Relaxed point defects in MgHg2S3 (Imm2)

Each is one defect in a periodic cell, named by the atoms that it adds and removes. Nearby atoms may have rearranged, and its site needn't be the most stable one. Unless it was free, the lattice is the bulk crystal's, which may come from another functional.

As in place of one S atom (AsHg16Mg8S23, charge -1), loosely relaxed in r2SCAN+rVV10:
48
Lattice="8.251 0 -5.7812 -8.251 0 -5.7812 0 12.3126 0" pbc="T T T"
Hg -0.023 8.106 -11.52
Hg 0.011 3.927 -11.449
As 0.021 1.763 -10.216
S -0.004 10.248 -10.145
S 0.008 6.116 -9.983
Hg -1.901 2.081 -8.662
Mg -2.039 6.164 -8.668
Mg 2.058 6.175 -8.672
Hg 1.883 2.196 -8.628
Hg -2.055 10.374 -8.595
Hg 2.037 10.415 -8.594
S -2.082 8.158 -7.272
S 2.057 8.178 -7.286
S -2.104 4.209 -7.218
S 2.137 4.257 -7.171
S -6.152 12.292 -7.172
S 6.16 12.301 -7.165
S -2.093 0.016 -7.009
S 2.091 0.053 -7.022
Mg -4.165 0.009 -5.753
Mg 4.159 0.018 -5.764
Hg -0.004 4.12 -5.79
Hg -4.171 8.139 -5.792
Hg -0.011 8.168 -5.791
Hg 4.133 8.156 -5.814
Mg 0.005 12.307 -5.775
Hg -4.18 4.04 -5.735
Hg 4.238 4.06 -5.694
S -0.004 1.988 -4.377
S -4.201 10.299 -4.402
S 0 10.312 -4.381
S 4.194 10.307 -4.41
S -4.149 1.964 -4.31
S 4.128 1.963 -4.308
S -4.145 6.148 -4.212
S 0.005 6.164 -4.212
S 4.164 6.176 -4.208
Hg -2.124 10.293 -2.954
Hg 2.122 10.276 -2.954
Hg -2.07 2.113 -2.875
Hg 2.043 2.115 -2.858
Mg -2.072 6.183 -2.937
Mg 2.085 6.187 -2.941
S -2.038 4.242 -1.502
S 2.059 4.25 -1.503
S -2.049 8.16 -1.526
S 2.029 8.156 -1.516
Mg 0.006 12.062 -0.19

As in place of one S atom (AsHg16Mg8S23, charge +1), relaxed in r2SCAN+rVV10:
48
Lattice="8.251 0 -5.7812 -8.251 0 -5.7812 0 12.3126 0" pbc="T T T"
As -0.009 1.307 -10.073
S 0.007 6.066 -10.032
S 0.002 11.283 -9.829
Mg -2.056 6.179 -8.71
Mg 2.072 6.182 -8.714
Hg -1.831 2.088 -8.518
Hg 1.812 2.102 -8.526
Hg -2.124 10.485 -8.407
Hg 2.114 10.466 -8.393
S -6.062 4.135 -7.28
S 6.064 4.133 -7.276
S -2.004 8.18 -7.314
S 2.001 8.172 -7.302
S -6.074 12.245 -7.258
S 6.082 12.244 -7.258
S -2.082 4.242 -7.227
S 2.082 4.247 -7.226
S -2.131 0.094 -6.826
S 2.137 0.1 -6.838
Hg -0.003 4.197 -5.766
Hg -4.042 8.148 -5.801
Hg 4.043 8.136 -5.796
Mg -4.238 0.017 -5.669
Mg 0.006 -0.001 -5.688
Mg 4.239 0.014 -5.677
Hg -0.013 8.093 -5.72
Hg -4.056 4.014 -5.639
Hg 4.05 4.006 -5.637
S -0.004 2.046 -4.365
S -4.311 10.265 -4.388
S 0 10.27 -4.36
S 4.308 10.261 -4.393
S -4.257 1.972 -4.244
S 4.252 1.963 -4.245
S -4.144 6.16 -4.241
S 4.159 6.151 -4.238
S 0.005 6.143 -4.102
Hg -2.18 10.25 -3.083
Hg 2.178 10.254 -3.084
Hg -2.096 2.003 -2.981
Hg 2.086 2.005 -2.986
Mg -2.132 6.14 -2.911
Mg 2.143 6.142 -2.913
S -2.124 8.162 -1.523
S 2.124 8.163 -1.526
Mg 0.005 12.049 -0.59
Hg 0.001 4.354 -0.452
Hg 0.001 7.762 -0.344

As in place of one S atom (AsHg16Mg8S23, charge +3), loosely relaxed in r2SCAN+rVV10:
48
Lattice="8.251 0 -5.7812 -8.251 0 -5.7812 0 12.3126 0" pbc="T T T"
Hg -0.259 3.647 -11.255
Hg 0.168 7.919 -11.332
S 0.141 10.243 -10.234
S -0.001 5.881 -9.976
Hg -1.983 10.169 -8.901
Mg -2.049 6.231 -8.719
Mg 2.043 6.172 -8.68
Hg 2.119 10.283 -8.596
Hg 2.506 2.093 -8.348
Hg -2.194 2.154 -7.56
S -1.983 8.219 -7.286
S 2.02 8.154 -7.267
S 2.076 4.224 -7.204
S -6.083 12.243 -7.187
S 2.112 0.012 -7.064
S -2.021 12.144 -7.085
S -2.124 4.438 -7.045
S 6.423 0.44 -6.946
Hg 4.104 8.026 -5.874
Hg -4.099 8.162 -5.919
Mg 4.193 0.051 -5.789
Hg 4.234 4.226 -5.802
Mg -4.105 12.279 -5.77
Mg 0.037 0.007 -5.749
Hg -4.39 4.366 -5.666
Hg 0.032 8.345 -5.718
Hg 0.078 4.333 -5.639
As 6.915 1.387 -4.876
S 4.246 10.295 -4.574
S -4.175 2.038 -4.481
S 0.082 2.059 -4.45
S 4.762 2.039 -4.414
S -4.174 10.314 -4.41
S 4.112 6.159 -4.166
S 0.01 6.333 -4.172
S 0.088 10.449 -4.21
S -4.131 6.331 -4.146
Hg -2.124 9.884 -3.198
Hg -2.065 2.444 -3.146
Hg 2.386 10.164 -2.994
Mg 2.042 6.146 -2.875
Mg -2.044 6.334 -2.888
Hg 1.644 2.079 -2.488
S -2.033 4.344 -1.569
S 2.041 8.163 -1.502
S -1.936 8.256 -1.357
S 1.843 4.233 -1.346
Mg 0.059 11.209 -0.86

As in place of one S atom (AsHg16Mg8S23, charge +2, atomic moments summing to 0.6 μB), relaxed in r2SCAN+rVV10:
48
Lattice="8.251 0 -5.7812 -8.251 0 -5.7812 0 12.3126 0" pbc="T T T"
S -0.01 5.963 -10.055
As 0.064 1.299 -10.043
S -0.011 11.362 -9.814
Mg -2.05 6.164 -8.716
Mg 2.03 6.175 -8.725
Hg -1.769 2.144 -8.455
Hg 2.269 10.39 -8.4
Hg -2.251 10.488 -8.38
Hg 2.02 2.104 -8.333
S 6.018 4.137 -7.318
S -2.01 8.182 -7.339
S 1.972 8.151 -7.293
S -6.071 12.24 -7.303
S 6.103 12.279 -7.253
S -2.097 4.263 -7.18
S 2.041 4.29 -7.169
S 2.115 0.033 -6.852
S -2.141 0.11 -6.843
Hg -4.059 8.091 -5.854
Hg 4.05 8.08 -5.839
Mg -4.264 0.017 -5.704
Mg 4.255 0.022 -5.681
Hg -0.044 4.231 -5.677
Hg -0.052 8.138 -5.72
Mg -0.024 12.305 -5.686
Hg 4.07 4.034 -5.61
Hg -4.116 4.081 -5.631
S 0.004 2.038 -4.369
S 4.308 10.245 -4.444
S -4.281 10.255 -4.437
S -0.006 10.286 -4.353
S -4.326 1.977 -4.282
S 4.345 1.966 -4.247
S -4.167 6.182 -4.217
S 4.152 6.157 -4.223
S -0.008 6.194 -4.09
Hg 2.191 10.229 -3.115
Hg -2.181 10.264 -3.065
Hg -2.115 2.006 -3.013
Hg 2.132 2.003 -3.013
Mg -2.141 6.176 -2.908
Mg 2.128 6.172 -2.912
S 2.188 4.134 -1.536
S -2.105 8.187 -1.512
S 2.089 8.183 -1.516
Hg -0.022 4.296 -0.554
Mg 0.031 11.98 -0.61
Hg -0.006 7.696 -0.296

As in place of one S atom (AsHg32Mg16S47, atomic moments summing to 0.6 μB), relaxed in r2SCAN+rVV10:
96
Lattice="8.251 0 -11.5624 8.251 0 11.5624 8.251 -12.3126 0" pbc="T T T"
S 12.368 -6.19 -9.971
Hg 14.694 -10.092 -8.676
Mg 10.315 -6.165 -8.665
Mg 14.409 -6.178 -8.647
Hg 10.323 -1.987 -8.645
S 10.302 -4.166 -7.278
S 14.362 -8.099 -7.158
S 14.449 -12.201 -7.056
S 10.363 -0.046 -6.991
Hg 16.509 -8.167 -5.775
Hg 12.364 -4.155 -5.796
Hg 8.243 -4.117 -5.764
Mg 4.137 0.001 -5.78
Mg 8.253 -0.016 -5.763
Hg 12.268 -8.213 -5.675
S 16.509 -10.328 -4.378
S 8.247 -1.993 -4.35
S 12.373 -2.02 -4.355
S 12.353 -10.362 -4.33
S 16.486 -6.158 -4.183
S 8.234 -6.146 -4.196
S 12.361 -6.138 -4.174
Hg 14.453 -10.271 -2.889
Hg 18.555 -10.286 -2.872
Mg 14.426 -6.163 -2.875
Mg 10.295 -6.106 -2.894
Mg 18.556 -6.149 -2.889
Hg 14.424 -2.086 -2.868
Hg 10.304 -1.996 -2.855
Hg 10.3 -10.23 -2.802
Hg 6.175 -2.002 -2.832
S 10.306 -8.082 -1.47
S 14.399 -8.145 -1.466
S 18.555 -8.135 -1.484
S 6.183 -4.17 -1.464
S 10.305 -4.155 -1.446
S 14.453 -4.189 -1.431
S 2.165 -0.051 -1.386
S 14.472 -12.294 -1.297
S 18.59 -12.3 -1.281
S 14.437 -0.01 -1.323
Hg 8.113 -8.134 -0.117
Mg 12.415 -12.307 0.01
Mg 20.649 -12.307 0.032
Hg 16.479 -8.23 -0.004
Mg 8.276 -0.012 0.013
Hg 12.335 -8.264 0.071
Hg 20.561 -8.29 0.096
Hg 4.125 -4.156 0.05
Hg 8.242 -4.159 0.052
Hg 12.369 -4.159 0.056
Hg 16.516 -4.157 0.09
As 8.311 -10.343 1.254
S 16.52 -10.345 1.43
S 4.133 -1.985 1.413
S 8.247 -1.999 1.425
S 12.395 -1.99 1.422
S 16.498 -1.962 1.44
S 12.37 -10.368 1.469
S 20.687 -10.369 1.495
S 8.22 -6.211 1.598
S 12.365 -6.191 1.599
S 16.507 -6.203 1.594
Hg 10.184 -10.42 2.943
Hg 14.445 -10.276 2.906
Hg 18.603 -10.308 2.911
Mg 10.299 -6.22 2.881
Mg 14.438 -6.155 2.878
Hg 6.179 -1.987 2.929
Hg 10.324 -2.023 2.909
Hg 14.423 -1.87 2.979
S 14.474 -4.138 4.235
S 10.312 -8.199 4.3
S 14.422 -8.129 4.308
S 18.534 -8.15 4.309
S 6.184 -4.167 4.288
S 10.284 -4.206 4.263
S 14.474 -12.297 4.504
S 10.322 -0.017 4.496
Hg 12.397 -4.169 5.677
Hg 12.364 -8.209 5.814
Hg 16.472 -8.189 5.806
Hg 8.242 -4.148 5.789
Mg 4.189 -0.02 5.833
Mg 8.275 -0.01 5.807
S 12.435 -2.03 7.129
S 12.386 -10.339 7.215
S 16.516 -10.329 7.213
S 8.251 -2.004 7.206
S 12.34 -6.136 7.328
Mg 14.399 -6.098 8.618
Hg 10.386 -2.107 8.597
Hg 14.459 -10.271 8.708
S 14.306 -8.089 10.021
S 10.307 -4.172 10.107
Mg 8.325 -0.223 11.328
